Relaxed surfaces of Th6Zn3Si7Al2Ga2 (P3m1)

Miller indices refer to the conventional cell with roughly a = 4.2 Å, c = 27.6 Å. A slab's termination, or an adsorbate's site, needn't be the most stable one. Unless it was free, the lattice is the bulk crystal's, which may come from another functional.

A (0001) slab (2 Al, 2 Ga, 7 Si, 6 Th and 3 Zn atoms), relaxed in r2SCAN with the first 14 atoms held:
20
Lattice="4.2032 0 0 -2.1016 3.6401 0 0 0 41.243" pbc="T T F"
Zn 2.102 1.213 12.249
Si 0 2.427 12.201
Th 0 0 14.353
Si 2.102 1.213 16.399
Al 0 2.427 16.438
Th 0 0 18.486
Si 2.102 1.213 20.598
Zn 0 2.427 20.649
Th 0 0 22.76
Al 2.102 1.213 24.819
Si 0 2.427 24.828
Th 0 0 26.889
Si 2.102 1.213 29.05
Zn 0 2.427 28.988
Ga 0 2.427 7.917
Si 2.102 1.213 8.083
Th 0 0 10.172
Th 0 0 31.074
Si 0 2.427 33.159
Ga 2.102 1.213 33.322
